Relaxed surfaces of Ca5In2Sb6 (Pbam)

Miller indices refer to the conventional cell with roughly a = 12.2 Å, b = 14.3 Å, c = 4.6 Å. A slab's termination, or an adsorbate's site, needn't be the most stable one. Unless it was free, the lattice is the bulk crystal's, which may come from another functional.

A (010) slab (40 Ca, 16 In and 48 Sb atoms), relaxed in r2SCAN+rVV10 with the first 58 atoms held:
104
Lattice="9.009 0 0 0 11.839 0 0 0 42.9234" pbc="T T F"
Ca 0 9.758 14.239
Ca 4.504 9.758 14.239
Ca 0 5.92 14.486
Ca 4.504 5.92 14.486
Ca 0 2.081 14.732
Ca 4.504 2.081 14.732
Sb 2.252 4.15 15.772
Sb 6.757 4.15 15.772
Sb 2.252 11.375 15.824
Sb 6.757 11.375 15.824
Sb 0 7.872 16.831
Sb 4.504 7.872 16.831
In 2.252 1.934 17.488
In 6.757 1.934 17.488
Ca 0 4.869 17.939
Ca 4.504 4.869 17.939
Ca 0 10.788 18.008
Ca 4.504 10.788 18.008
In 2.252 7.854 18.459
In 6.757 7.854 18.459
Sb 0 1.952 19.117
Sb 4.504 1.952 19.117
Sb 2.252 5.456 20.123
Sb 6.757 5.456 20.123
Sb 2.252 10.069 20.175
Sb 6.757 10.069 20.175
Ca 0 8 21.215
Ca 4.504 8 21.215
Ca 0 0 21.462
Ca 4.504 0 21.462
Ca 0 3.839 21.708
Ca 4.504 3.839 21.708
Sb 2.252 1.77 22.748
Sb 6.757 1.77 22.748
Sb 2.252 6.383 22.8
Sb 6.757 6.383 22.8
Sb 0 9.887 23.807
Sb 4.504 9.887 23.807
In 2.252 3.985 24.464
In 6.757 3.985 24.464
Ca 0 1.051 24.915
Ca 4.504 1.051 24.915
Ca 0 6.97 24.984
Ca 4.504 6.97 24.984
In 2.252 9.905 25.435
In 6.757 9.905 25.435
Sb 0 3.967 26.092
Sb 4.504 3.967 26.092
Sb 2.252 0.464 27.099
Sb 6.757 0.464 27.099
Sb 2.252 7.689 27.151
Sb 6.757 7.689 27.151
Ca 0 9.758 28.191
Ca 4.504 9.758 28.191
Ca 0 5.92 28.438
Ca 4.504 5.92 28.438
Ca 0 2.081 28.684
Ca 4.504 2.081 28.684
Ca 0 0.135 7.543
Ca 4.504 4.042 8.004
Ca 0 4.122 8.034
Sb 2.257 1.843 8.587
Sb 6.752 1.843 8.587
Sb 2.271 6.227 8.611
Sb 6.738 6.227 8.611
Sb 4.504 9.922 9.51
Sb 0 9.884 9.707
In 2.236 4.085 10.466
In 6.773 4.085 10.466
Ca 4.504 1.006 10.694
Ca 0 6.955 10.82
Ca 4.504 6.973 10.808
Ca 0 1.061 10.903
In 2.332 9.863 11.312
In 6.677 9.863 11.312
Sb 0 3.93 12.147
Sb 4.504 3.88 12.102
Sb 2.277 0.417 13.102
Sb 6.732 0.417 13.102
Sb 2.255 7.703 13.144
Sb 6.754 7.703 13.144
Sb 2.25 4.136 29.779
Sb 6.759 4.136 29.779
Sb 2.228 11.422 29.821
Sb 6.781 11.422 29.821
Sb 4.504 7.909 30.776
Sb 0 7.959 30.822
In 2.172 1.976 31.612
In 6.837 1.976 31.612
Ca 4.504 10.778 32.02
Ca 0 4.866 32.115
Ca 4.504 4.884 32.104
Ca 0 10.833 32.229
In 2.269 7.754 32.458
In 6.74 7.754 32.458
Sb 4.504 1.955 33.216
Sb 0 1.917 33.413
Sb 2.233 5.612 34.313
Sb 6.776 5.612 34.313
Sb 2.247 9.996 34.336
Sb 6.761 9.996 34.336
Ca 4.504 7.717 34.889
Ca 0 7.797 34.92
Ca 4.504 11.704 35.38
